Relaxed crystal structures

Sr2NiIr (R3m), relaxed in r2SCAN+rVV10:
{"group": "R3m", "cell": {"a": 4.155, "c": 24.078}, "sites": [["Sr", "3a", 0, 0, 0], ["Sr", "3a", 0, 0, 0.1655], ["Ni", "3a", 0, 0, 0.416], ["Ir", "3a", 0, 0, 0.7495]]}

NiIrGa2 (Fm-3m), relaxed in r2SCAN+rVV10:
{"group": "Fm-3m", "cell": {"a": 5.923}, "sites": [["Ga", "8c", 0.25, 0.25, 0.25], ["Ni", "4a", 0, 0, 0], ["Ir", "4b", 0.5, 0.5, 0.5]]}

CoIrGa2 (Fm-3m), no spin, relaxed in r2SCAN+rVV10:
{"group": "Fm-3m", "cell": {"a": 5.882}, "sites": [["Ga", "8c", 0.25, 0.25, 0.25], ["Co", "4a", 0, 0, 0], ["Ir", "4b", 0.5, 0.5, 0.5]]}

NiIrSi2 (Pmn21), relaxed in r2SCAN+rVV10:
{"group": "Pmn2_1", "cell": {"a": 3.44, "b": 5.217, "c": 5.862}, "sites": [["Ni", "2a", 0, 0.7531, 0.195], ["Ir", "2a", 0, 0.2548, 0.3014], ["Si", "2a", 0, 0.9292, 0.5755], ["Si", "2a", 0, 0.4293, 0.9146]]}

NiIrGe2 (Pmn21), relaxed in r2SCAN+rVV10:
{"group": "Pmn2_1", "cell": {"a": 3.573, "b": 5.328, "c": 6.07}, "sites": [["Ni", "2a", 0, 0.7514, 0.197], ["Ir", "2a", 0, 0.2544, 0.2986], ["Ge", "2a", 0, 0.9455, 0.5859], ["Ge", "2a", 0, 0.4368, 0.9133]]}

NiIrSn2 (Pnnm), relaxed in r2SCAN+rVV10:
{"group": "Pnnm", "cell": {"a": 5.272, "b": 6.981, "c": 3.96}, "sites": [["Ni", "2a", 0, 0, 0], ["Ir", "2d", 0, 0.5, 0.5], ["Sn", "4g", 0.2556, 0.3316, 0]]}

NiIrSb2 (Pnnm), relaxed in r2SCAN+rVV10:
{"group": "Pnnm", "cell": {"a": 5.238, "b": 6.854, "c": 4.062}, "sites": [["Ni", "2a", 0, 0, 0], ["Ir", "2d", 0, 0.5, 0.5], ["Sb", "4g", 0.2653, 0.3439, 0]]}

NiIrGa3 (P3m1), relaxed in r2SCAN+rVV10:
{"group": "P3m1", "cell": {"a": 4.105, "c": 5.021}, "sites": [["Ga", "1a", 0, 0, 0], ["Ni", "1b", "1/3", "2/3", 0.1449], ["Ga", "1b", "1/3", "2/3", 0.6259], ["Ir", "1c", "2/3", "1/3", 0.8505], ["Ga", "1c", "2/3", "1/3", 0.3545]]}

Ni3IrGe4 (Pm), relaxed in r2SCAN+rVV10:
{"group": "Pm", "cell": {"a": 5.344, "b": 3.466, "c": 5.951, "beta": 90.03}, "sites": [["Ni", "1a", 0.752, 0, 0.195], ["Ni", "1b", 0.2461, 0.5, 0.6987], ["Ni", "1b", 0.74, 0.5, 0.8057], ["Ir", "1a", 0.2504, 0, 0.3108], ["Ge", "1a", 0.9357, 0, 0.5977], ["Ge", "1b", 0.0526, 0.5, 0.0752], ["Ge", "1a", 0.4394, 0, 0.9155], ["Ge", "1b", 0.5654, 0.5, 0.4233]]}

NiIrGe2 (P21/m), relaxed in r2SCAN+rVV10:
{"group": "P2_1/m", "cell": {"a": 5.272, "b": 3.584, "c": 6.134, "beta": 90.11}, "sites": [["Ni", "2e", 0.0061, 0.25, 0.2096], ["Ir", "2e", 0.5009, 0.25, 0.298], ["Ge", "2e", 0.187, 0.25, 0.59], ["Ge", "2e", 0.6989, 0.25, 0.9222]]}

NiIrGe2 (Pmc21), relaxed in r2SCAN+rVV10:
{"group": "Pmc2_1", "cell": {"a": 3.507, "b": 5.998, "c": 5.446}, "sites": [["Ni", "2a", 0, 0.9465, 0.005], ["Ir", "2b", 0.5, 0.5564, 0.9989], ["Ge", "2a", 0, 0.321, 0.1891], ["Ge", "2b", 0.5, 0.1576, 0.8147]]}

NiIrGe2 (P21), relaxed in r2SCAN+rVV10:
{"group": "P2_1", "cell": {"a": 4.806, "b": 4.793, "c": 4.724, "beta": 89.84}, "sites": [["Ni", "2a", 0.142, 0.135, 0.8977], ["Ir", "2a", 0.3508, 0.8435, 0.3855], ["Ge", "2a", 0.848, 0.8258, 0.6003], ["Ge", "2a", 0.6795, 0.1369, 0.0928]]}

NiIrGa2 (P21), relaxed in r2SCAN+rVV10:
{"group": "P2_1", "cell": {"a": 4.73, "b": 4.734, "c": 4.76, "beta": 91.12}, "sites": [["Ni", "2a", 0.1344, 0.135, 0.9039], ["Ir", "2a", 0.3476, 0.8492, 0.3762], ["Ga", "2a", 0.8477, 0.8378, 0.591], ["Ga", "2a", 0.6663, 0.1528, 0.1021]]}

NiIrGe2 (P21/c), relaxed in r2SCAN+rVV10:
{"group": "P2_1/c", "cell": {"a": 7.064, "b": 5.341, "c": 7.035, "beta": 119.55}, "sites": [["Ni", "4e", 0.2259, 0.0036, 0.2018], ["Ir", "4e", 0.2721, 0.5022, 0.3002], ["Ge", "4e", 0.0853, 0.6939, 0.9212], ["Ge", "4e", 0.4189, 0.1847, 0.5817]]}
